Relaxed structures: R-3m PtCoO2(01-12) on P42/mnm SnO2(110)

5 cells of PtCoO2(01-12) on 4 of SnO2(110), with [20-2-1] along [1-10]; the film is strained by +3.3% and −3.8% in the plane and +0.8% along its normal. The learned potential PET-MAD placed the film on the substrate, for up to three pairs of terminations. DFT then relaxed up to 6 Å on each side of the interface, with the rest of the substrate held and the rest of the film rigid, and the same atoms of each slab alone.

The interface (25 Co, 146 O, 25 Pt and 48 Sn atoms), relaxed in r2SCAN+rVV10:
244
Lattice="0 6.7203 0 -12.8193 0 0 0 0 44.8" pbc="T T F"
O -9.616 0 6.923
O -6.411 0 6.923
O -3.206 0 6.923
O -0.001 0 6.923
O -11.217 2.111 8.097
O -8.012 2.111 8.097
O -4.807 2.111 8.097
O -1.602 2.111 8.097
O -11.218 4.6 8.094
O -8.013 4.6 8.094
O -4.808 4.6 8.094
O -1.603 4.6 8.094
Sn -11.217 6.716 8.089
Sn -8.012 6.716 8.089
Sn -4.808 6.716 8.089
Sn -1.603 6.716 8.089
Sn -9.616 3.356 8.359
Sn -6.411 3.356 8.359
Sn -3.206 3.356 8.359
Sn -0.001 3.356 8.359
O -12.818 6.716 9.536
O -9.613 6.716 9.536
O -6.408 6.716 9.536
O -3.203 6.716 9.536
O -9.615 3.359 10.352
O -6.41 3.359 10.352
O -3.205 3.359 10.352
O 0 3.359 10.352
O -11.217 1.313 11.63
O -8.012 1.313 11.63
O -4.807 1.313 11.63
O -1.602 1.313 11.63
O -11.217 5.403 11.631
O -8.012 5.403 11.631
O -4.807 5.403 11.631
O -1.603 5.403 11.631
Sn -9.615 6.718 11.583
Sn -6.41 6.718 11.583
Sn -3.205 6.718 11.583
Sn 0 6.718 11.583
Sn -11.217 3.358 11.672
Sn -8.012 3.358 11.672
Sn -4.808 3.358 11.672
Sn -1.603 3.358 11.672
O -9.614 3.36 12.929
O -6.41 3.36 12.929
O -3.205 3.36 12.929
O 0 3.36 12.929
O -9.614 0 13.677
O -6.41 0 13.677
O -3.205 0 13.677
O 0 0 13.677
Sn -11.217 0 14.983
Sn -8.012 0 14.983
Sn -4.807 0 14.983
Sn -1.602 0 14.983
O -11.217 2.054 14.983
O -8.012 2.054 14.983
O -4.807 2.054 14.983
O -1.602 2.054 14.983
Sn -9.614 3.36 14.983
Sn -6.41 3.36 14.983
Sn -3.205 3.36 14.983
Sn 0 3.36 14.983
O -11.217 4.666 14.983
O -8.012 4.666 14.983
O -4.807 4.666 14.983
O -1.602 4.666 14.983
O -9.614 0 16.289
O -6.41 0 16.289
O -3.205 0 16.289
O 0 0 16.289
O -9.614 3.36 17.037
O -6.41 3.36 17.037
O -3.205 3.36 17.037
O 0 3.36 17.037
Sn -9.614 0 18.343
Sn -6.41 0 18.343
Sn -3.205 0 18.343
Sn 0 0 18.343
O -11.217 1.306 18.343
O -8.012 1.306 18.343
O -4.807 1.306 18.343
O -1.602 1.306 18.343
Sn -11.217 3.36 18.343
Sn -8.012 3.36 18.343
Sn -4.807 3.36 18.343
Sn -1.602 3.36 18.343
O -11.217 5.414 18.343
O -8.012 5.414 18.343
O -4.807 5.414 18.343
O -1.602 5.414 18.343
O -9.614 3.36 19.649
O -6.41 3.36 19.649
O -3.205 3.36 19.649
O 0 3.36 19.649
O -9.614 0 20.397
O -6.41 0 20.397
O -3.205 0 20.397
O 0 0 20.397
Sn -11.211 0.002 21.665
Sn -4.833 0 21.705
Sn -1.601 0.009 21.673
O -4.794 2.046 21.654
O -11.213 2.056 21.68
O -8.018 2.06 21.731
O -1.606 2.059 21.698
Sn -6.389 3.349 21.714
Sn -12.817 3.357 21.673
Sn -9.618 3.379 21.665
Sn -3.215 3.358 21.71
O -11.236 4.667 21.657
O -7.982 4.668 21.721
O -4.803 4.675 21.693
O -1.61 4.671 21.75
Sn -7.997 0.005 21.774
O -12.812 0.032 22.975
O -3.215 0.013 23.001
O -9.666 6.623 22.991
O -6.358 0.103 23.114
O -12.793 3.354 23.713
O -9.653 3.411 23.682
O -6.3 3.296 23.762
O -3.247 3.3 23.771
O -8.21 1.208 24.921
Sn -8.016 3.295 24.927
O -8.008 5.354 24.904
Sn -12.784 0.189 25
O -11.12 1.304 25.035
O -1.615 1.342 24.989
Sn -11.191 3.365 25.02
Sn -1.56 3.4 24.99
Sn -9.647 6.545 25.047
Sn -3.163 6.613 24.987
O -11.351 5.43 25.143
O -4.856 5.445 25.081
O -1.447 5.54 25.148
Sn -6.5 0.046 25.305
Sn -4.758 3.348 25.273
O -4.396 1.251 25.853
O -6.565 2.614 26.134
O -9.569 3.447 26.249
O -3.002 3.963 26.237
O -12.758 3.31 26.329
O -12.585 0.434 27.291
O -9.965 5.909 27.322
O -7.442 4.575 27.425
O -2.272 1.832 27.554
O -4.874 3.289 27.563
Co -4.074 1.618 27.935
Co -6.621 2.983 27.948
Co -9.205 4.242 27.906
Co -11.757 5.556 27.898
Co -1.522 0.233 27.999
Pt -11.738 2.13 28.02
Pt -6.683 6.304 27.953
Pt -9.186 0.863 28.053
Pt -1.545 3.501 28.206
Pt -4.142 4.965 28.163
O -5.868 1.315 28.483
O -8.415 2.615 28.514
O -10.983 3.91 28.506
O -0.729 5.272 28.52
O -3.311 6.691 28.538
O -8.967 4.722 29.747
O -11.533 6.051 29.719
O -1.269 0.679 29.805
O -3.859 2.04 29.773
O -6.434 3.395 29.79
Co -3.064 0.413 30.331
Pt -10.765 1.054 30.303
Co -5.637 1.752 30.309
Co -8.195 3.083 30.311
Co -10.742 4.418 30.298
Co -0.485 5.764 30.31
Pt -0.486 2.393 30.368
Pt -3.079 3.753 30.377
Pt -5.656 5.123 30.358
Pt -8.178 6.423 30.359
O -4.846 0.12 30.874
O -7.405 1.443 30.88
O -9.979 2.78 30.869
O -12.521 4.126 30.877
O -2.273 5.479 30.884
O -2.817 0.869 32.142
O -5.381 2.214 32.13
O -7.947 3.557 32.132
O -10.507 4.902 32.122
O -0.249 6.243 32.132
Co -4.595 0.575 32.68
Pt -12.286 1.246 32.681
Co -7.159 1.919 32.68
Pt -2.031 2.59 32.681
Co -9.723 3.263 32.68
Pt -4.594 3.934 32.681
Co -12.286 4.607 32.68
Pt -7.158 5.278 32.681
Co -2.031 5.951 32.68
Pt -9.722 6.622 32.681
O -6.373 0.283 33.222
O -8.937 1.628 33.222
O -11.501 2.972 33.222
O -1.245 4.316 33.222
O -3.809 5.66 33.222
O -4.346 1.053 34.477
O -6.91 2.397 34.477
O -9.473 3.741 34.477
O -12.037 5.085 34.477
O -1.782 6.429 34.477
Pt -11.252 0.092 34.999
Co -6.123 0.767 35.039
Pt -0.996 1.436 34.999
Co -8.687 2.111 35.039
Pt -3.56 2.78 34.999
Co -11.251 3.455 35.039
Pt -6.124 4.124 34.999
Co -0.996 4.799 35.039
Pt -8.688 5.468 34.999
Co -3.56 6.143 35.039
O -7.904 0.475 35.567
O -10.467 1.819 35.567
O -0.212 3.163 35.567
O -2.776 4.507 35.567
O -5.34 5.851 35.567
O -5.883 1.232 36.859
O -8.447 2.576 36.859
O -11.011 3.92 36.859
O -0.756 5.264 36.859
O -3.32 6.608 36.859
Pt -12.779 0.304 37.311
Pt -2.523 1.648 37.311
Pt -5.087 2.992 37.311
Pt -7.651 4.336 37.311
Pt -10.215 5.68 37.311
Co -7.693 0.874 37.364
Co -10.257 2.218 37.364
Co -0.001 3.562 37.364
Co -2.565 4.907 37.364
Co -5.129 6.25 37.364
O -9.445 0.639 37.912
O -12.009 1.983 37.912
O -1.753 3.327 37.912
O -4.317 4.671 37.912
O -6.881 6.015 37.912

The strained slab of R-3m PtCoO2(01-12) alone (25 Co, 50 O and 25 Pt atoms), relaxed in r2SCAN+rVV10:
100
Lattice="0 6.7203 0 -12.8193 0 0 0 0 24" pbc="T T F"
O -12.558 0.573 6.75
O -2.302 1.917 6.75
O -4.866 3.261 6.75
O -7.43 4.605 6.75
O -9.994 5.949 6.75
Co -1.488 0.339 7.299
Co -4.052 1.683 7.299
Co -6.616 3.027 7.299
Co -9.18 4.371 7.299
Co -11.744 5.715 7.299
Pt -9.215 0.905 7.364
Pt -11.778 2.249 7.364
Pt -1.523 3.593 7.364
Pt -4.087 4.937 7.364
Pt -6.651 6.281 7.364
O -5.858 1.327 7.819
O -8.422 2.671 7.819
O -10.986 4.015 7.819
O -0.73 5.359 7.819
O -3.294 6.703 7.819
O -1.282 0.728 9.108
O -3.845 2.072 9.108
O -6.409 3.416 9.108
O -8.973 4.761 9.108
O -11.537 6.105 9.108
Co -3.061 0.431 9.631
Co -5.625 1.775 9.631
Co -8.189 3.119 9.631
Co -10.752 4.463 9.631
Co -0.497 5.807 9.631
Pt -10.751 1.099 9.67
Pt -0.496 2.443 9.67
Pt -3.06 3.787 9.67
Pt -5.623 5.131 9.67
Pt -8.187 6.475 9.67
O -4.839 0.135 10.196
O -7.403 1.479 10.196
O -9.966 2.823 10.196
O -12.53 4.167 10.196
O -2.275 5.511 10.196
O -2.813 0.905 11.455
O -5.377 2.249 11.455
O -7.941 3.593 11.455
O -10.505 4.937 11.455
O -0.25 6.281 11.455
Co -4.591 0.612 12.001
Pt -12.283 1.283 12.001
Co -7.155 1.956 12.001
Pt -2.027 2.627 12.001
Co -9.719 3.3 12.001
Pt -4.591 3.971 12.001
Co -12.283 4.644 12.001
Pt -7.155 5.315 12.001
Co -2.027 5.988 12.001
Pt -9.719 6.659 12.001
O -6.37 0.321 12.542
O -8.934 1.665 12.542
O -11.497 3.009 12.542
O -1.242 4.353 12.542
O -3.806 5.697 12.542
O -4.342 1.09 13.797
O -6.906 2.434 13.797
O -9.47 3.778 13.797
O -12.034 5.122 13.797
O -1.778 6.466 13.797
Pt -11.248 0.129 14.319
Pt -0.993 1.473 14.319
Pt -3.556 2.817 14.319
Pt -6.12 4.161 14.319
Pt -8.684 5.505 14.319
Co -6.12 0.804 14.359
Co -8.684 2.148 14.359
Co -11.248 3.492 14.359
Co -0.992 4.836 14.359
Co -3.556 6.18 14.359
O -7.9 0.512 14.887
O -10.464 1.856 14.887
O -0.208 3.2 14.887
O -2.772 4.544 14.887
O -5.336 5.888 14.887
O -5.88 1.269 16.179
O -8.444 2.613 16.179
O -11.008 3.957 16.179
O -0.752 5.301 16.179
O -3.316 6.646 16.179
Pt -12.775 0.341 16.631
Pt -2.52 1.685 16.631
Pt -5.084 3.029 16.631
Pt -7.648 4.373 16.631
Pt -10.211 5.717 16.631
Co -7.689 0.911 16.684
Co -10.253 2.256 16.684
Co -12.817 3.6 16.684
Co -2.562 4.944 16.684
Co -5.125 6.288 16.684
O -9.441 0.676 17.232
O -12.005 2.02 17.232
O -1.75 3.364 17.232
O -4.314 4.708 17.232
O -6.877 6.052 17.232
